Relaxed surfaces of HoRh3Ge7 (R-3c)

Miller indices refer to the conventional cell with roughly a = 7.9 Å, c = 20.7 Å. A slab's termination, or an adsorbate's site, needn't be the most stable one. Unless it was free, the lattice is the bulk crystal's, which may come from another functional.

A (20-25) slab (56 Ge, 8 Ho and 24 Rh atoms), relaxed in r2SCAN+rVV10 with the first 35 atoms held:
88
Lattice="7.8482 0 0 -3.9241 17.6984 0 0 0 26.5607" pbc="T T F"
Ge 4.795 13.242 11.24
Rh 2.675 14.72 11.354
Ge 1.591 0.257 11.587
Ge 0.721 4.804 11.734
Rh 1.426 10.592 11.71
Ge 3.924 10.592 11.71
Ge 0.721 16.38 11.687
Ge 5.515 3.229 11.834
Rh 2.675 6.465 12.067
Ge 4.795 7.942 12.18
Ho 0 13.348 12.363
Ge 6.978 1.056 12.546
Rh 1.249 2.533 12.659
Ge 6.257 5.769 12.892
Ge 3.204 4.194 12.993
Ge -0.721 10.316 13.039
Rh -1.426 16.104 13.016
Ge 3.924 16.104 13.016
Ge 2.333 8.741 13.139
Rh 5.173 11.977 13.373
Ge 3.054 13.454 13.486
Ho 3.924 1.162 13.669
Ge 0.871 6.568 13.851
Rh -1.249 8.045 13.965
Ge 1.591 11.281 14.198
Ge 0 3.918 14.321
Rh 5.35 3.918 14.321
Ge 4.645 9.706 14.298
Ge 0.721 15.828 14.345
Ge -2.333 14.253 14.445
Rh 2.675 17.489 14.678
Ge 0.871 1.268 14.792
Ho 3.924 6.674 14.974
Ge -0.871 12.08 15.157
Rh 1.249 13.558 15.27
Ge 3.171 6.042 7.863
Ge 2.078 1.604 8.019
Ge -0.891 8.886 8.196
Rh 1.265 7.628 8.371
Rh 2.731 3.737 8.785
Ge 0.673 5.33 8.949
Ge 5.144 3.054 8.993
Ge 5.472 6.869 8.952
Ge 4.786 11.516 9.137
Ge 1.512 10.033 9.154
Ge 0.088 17.18 9.18
Rh -2.404 17.374 9.233
Ge 0.848 14.66 9.512
Rh -1.211 13.176 9.697
Ho 0.031 2.422 9.964
Ge 3.057 7.842 9.951
Rh 5.192 9.171 10.069
Ge -0.652 10.831 10.166
Ge 2.425 12.427 10.248
Ge 3.233 16.98 10.274
Rh 6.438 5.034 10.401
Ge 3.925 5.191 10.386
Ge -1.58 15.438 10.562
Rh 5.24 0.964 10.723
Ge 3.084 2.325 10.792
Ho 0.013 7.837 11.066
Ge -1.511 16.778 15.521
Rh 2.502 9.463 15.611
Ge 6.229 2.069 15.674
Ge -0.012 9.331 15.68
Ge 3.218 3.678 15.82
Ge 3.154 15.186 15.785
Rh 1.256 5.279 15.951
Ge -0.941 6.696 16.003
Ho 3.942 12.103 16.091
Rh 2.667 1.324 16.51
Ge 0.886 17.525 16.709
Rh -2.516 14.915 16.797
Ge -0.009 14.875 16.915
Ge 5.253 4.506 17.016
Ge 1.638 7.635 17.035
Ge 0.863 3.008 17.103
Ge 4.57 9.243 17.143
Ge 1.212 11.505 17.069
Ho 0.042 0.044 17.278
Rh -1.202 10.794 17.259
Rh 5.128 6.886 17.654
Rh 6.505 2.652 18.016
Ge -1.77 12.988 17.971
Ge 2.908 5.759 18.123
Ge 4.239 1.977 18.244
Ge -0.835 8.485 18.237
Ho -0.047 5.501 18.43

A (01-18) slab (70 Ge, 10 Ho and 30 Rh atoms), relaxed in r2SCAN+rVV10:
110
Lattice="7.8482 0 0 0 19.358 0 0 0 26.4087" pbc="T T F"
Ge 4.648 4.161 7.603
Ge 3.2 13.84 7.603
Rh 6.532 7.412 7.937
Rh 1.316 17.091 7.937
Ge 2.225 2.814 7.998
Ge 5.624 12.493 7.998
Ge 4.697 9.086 8.151
Ge 3.151 18.765 8.151
Ge 7.803 5.304 8.38
Ge 2.188 7.929 8.437
Ge 0.045 14.983 8.38
Ge 5.66 17.608 8.437
Rh 2.482 5.353 8.52
Rh 5.366 15.032 8.52
Ho 0.17 0.455 8.632
Ge 4.632 1.722 8.58
Ho 7.678 10.134 8.632
Ge 3.216 11.401 8.58
Ge 4.568 6.465 9.144
Ge 3.281 16.144 9.144
Rh 6.548 3.263 9.226
Rh 1.3 12.942 9.226
Rh 2.665 1.031 10.103
Rh 5.183 10.71 10.103
Ge 7.086 7.505 10.223
Ge 0.762 17.184 10.223
Ge 0.951 2.826 10.428
Ge 6.897 12.505 10.428
Ge 1.53 6.15 10.596
Ge 6.318 15.829 10.596
Ge 3.879 8.673 10.725
Ge 3.969 18.352 10.725
Ho 3.872 3.834 10.803
Rh 1.382 8.701 10.824
Ho 3.976 13.513 10.803
Rh 6.466 18.38 10.824
Ge 6.203 1.575 10.951
Ge 6.969 4.922 11.032
Ge 1.645 11.254 10.951
Ge 0.879 14.601 11.032
Ge 0.712 0.238 11.576
Rh 5.144 6.646 11.598
Ge 7.136 9.917 11.576
Rh 2.704 16.325 11.598
Rh 1.252 4.374 12.388
Rh 6.596 14.053 12.388
Ge 3.224 1.148 12.524
Ge 4.624 10.827 12.524
Ge 3.052 6.055 12.938
Ge 4.796 15.734 12.938
Ge 2.317 9.437 13.039
Ge 5.532 19.116 13.039
Ge 0.008 2.325 13.204
Rh 5.369 2.325 13.204
Ho 0 7.164 13.204
Rh 2.479 12.004 13.204
Ge 7.84 12.004 13.204
Ho 0 16.843 13.204
Ge 5.532 4.892 13.369
Ge 2.317 14.571 13.369
Ge 4.796 8.273 13.47
Ge 3.052 17.952 13.47
Ge 3.224 3.502 13.885
Ge 4.624 13.181 13.885
Rh 1.252 0.275 14.021
Rh 6.596 9.954 14.021
Ge 0.712 4.412 14.833
Rh 2.704 7.683 14.81
Ge 7.136 14.091 14.833
Rh 5.144 17.362 14.81
Ge 0.879 9.407 15.377
Ge 6.969 19.086 15.377
Ge 6.203 3.074 15.457
Ge 1.645 12.753 15.457
Ho 3.872 0.815 15.606
Rh 6.466 5.628 15.585
Ho 3.976 10.494 15.606
Rh 1.382 15.307 15.585
Ge 3.969 5.655 15.683
Ge 3.879 15.334 15.683
Ge 6.318 8.179 15.813
Ge 1.53 17.858 15.813
Ge 0.951 1.824 15.981
Ge 6.897 11.503 15.981
Ge 0.762 6.823 16.185
Ge 7.086 16.502 16.185
Rh 2.665 3.619 16.306
Rh 5.183 13.298 16.306
Rh 6.548 1.386 17.183
Rh 1.3 11.065 17.183
Ge 3.281 7.863 17.265
Ge 4.568 17.542 17.265
Ge 4.632 2.928 17.829
Ho 0.17 4.194 17.777
Ge 3.216 12.607 17.829
Ho 7.678 13.873 17.777
Rh 5.366 8.975 17.888
Rh 2.482 18.654 17.888
Ge 5.66 6.399 17.972
Ge 0.045 9.024 18.029
Ge 2.188 16.078 17.972
Ge 7.803 18.703 18.029
Ge 3.151 5.242 18.257
Ge 4.697 14.921 18.257
Ge 2.225 1.835 18.41
Ge 5.624 11.514 18.41
Rh 1.316 6.917 18.472
Rh 6.532 16.596 18.472
Ge 4.648 0.489 18.805
Ge 3.2 10.168 18.805
